Relaxed structures: Cmcm SrSn(010) on Fddd TiGe2(001)

2 cells of SrSn(010) on 2 of TiGe2(001), with [100] along [110]; the film is strained by −1.8% and −3.9% in the plane and +1.5% along its normal. The learned potential PET-MAD placed the film on the substrate, for up to three pairs of terminations. DFT then relaxed up to 6 Å on each side of the interface, with the rest of the substrate held and the rest of the film rigid, and the same atoms of each slab alone.

The interface (24 Ge, 8 Sn, 8 Sr and 12 Ti atoms), relaxed in r2SCAN+rVV10:
52
Lattice="4.9729 0 0 -0.0858 8.6623 0 0 0 35.84" pbc="T T F"
Ge 2.481 1.595 6.548
Ge -0.048 5.926 6.548
Ge 4.94 2.739 6.554
Ge 2.41 7.07 6.554
Ti 2.443 4.328 6.713
Ti -0.086 8.659 6.713
Ti -0.043 4.33 8.736
Ti 2.401 8.661 8.736
Ge 4.912 1.434 8.793
Ge 2.506 2.889 8.793
Ge 2.382 5.765 8.793
Ge -0.024 7.22 8.793
Ge 1.263 0.734 10.93
Ti 3.708 2.166 10.949
Ge 1.179 3.595 10.929
Ge 3.706 5.066 10.93
Ti 1.179 6.497 10.949
Ge 3.622 7.927 10.929
Ge 3.763 0.699 13.146
Ti 1.256 2.178 13.125
Ge 3.737 3.602 13.103
Ge 1.202 5.055 13.098
Ti 3.693 6.483 13.12
Ge 1.178 7.962 13.142
Ti 2.469 4.335 15.179
Ge 2.493 1.473 15.316
Ge 2.489 7.193 15.311
Ge 0.033 2.876 15.386
Ge -0.028 5.791 15.378
Ti -0.037 8.659 15.407
Ge 2.527 3.009 17.388
Ge 2.52 5.672 17.39
Ti 2.474 8.66 17.376
Ti 0.069 4.336 17.622
Ge 0.082 1.504 17.713
Ge -0.029 7.145 17.71
Sr 2.834 2.211 20.16
Sr 2.784 6.428 20.177
Sn 0.289 8.65 20.558
Sn 0.313 4.32 20.777
Sn 0.381 2.115 22.681
Sn 0.333 6.524 22.686
Sr 2.845 4.318 23.427
Sr 2.808 8.651 23.407
Sr 0.391 2.152 26.135
Sr 0.348 6.483 26.135
Sn 2.854 4.318 26.878
Sn 2.811 8.649 26.878
Sn 2.878 2.153 28.844
Sn 2.835 6.484 28.844
Sr 0.374 4.318 29.403
Sr 0.331 8.649 29.403

The strained slab of Cmcm SrSn(010) alone (8 Sn and 8 Sr atoms), relaxed in r2SCAN+rVV10:
16
Lattice="4.9729 0 0 -0.0858 8.6623 0 0 0 22.4" pbc="T T F"
Sr 3.135 2.152 6.511
Sr 3.092 6.483 6.511
Sn 0.627 4.318 7.12
Sn 0.584 8.649 7.12
Sn 0.647 2.152 9.086
Sn 0.604 6.483 9.086
Sr 3.112 4.317 9.841
Sr 3.069 8.648 9.841
Sr 0.646 2.146 12.556
Sr 0.603 6.477 12.556
Sn 3.109 4.311 13.299
Sn 3.066 8.643 13.299
Sn 3.134 2.147 15.266
Sn 3.091 6.478 15.266
Sr 0.629 4.311 15.825
Sr 0.586 8.643 15.825
